Relaxed point defects in CaEu2As4 (Fdd2)

Each is one defect in a periodic cell, named by the atoms that it adds and removes. Nearby atoms may have rearranged, and its site needn't be the most stable one. Unless it was free, the lattice is the bulk crystal's, which may come from another functional.

One interstitial H atom (As8Ca2Eu4H, net moment 27 μB), relaxed in r2SCAN+rVV10 with the lattice free:
15
Lattice="0.04 0.1088 5.7801 -7.0944 0.0994 8.6206 -0.0169 -8.4754 8.5066" pbc="T T T"
Ca -0.015 0.056 5.773
As -2.473 -1.488 6.807
As -1.191 -5.638 8.279
Eu -0.066 -2.741 8.292
Eu -3.569 -1.383 9.646
As -2.306 -4.199 9.933
As -1.108 -8.35 11.502
As -5.699 -0.027 11.525
H -3.391 -2.323 11.685
Ca -3.56 -4.248 12.793
As -5.914 -2.77 14.063
Eu -3.437 -7.06 15.452
As -4.835 -4.278 15.692
As -4.71 -7.004 18.318
Eu -7.02 -5.54 19.788
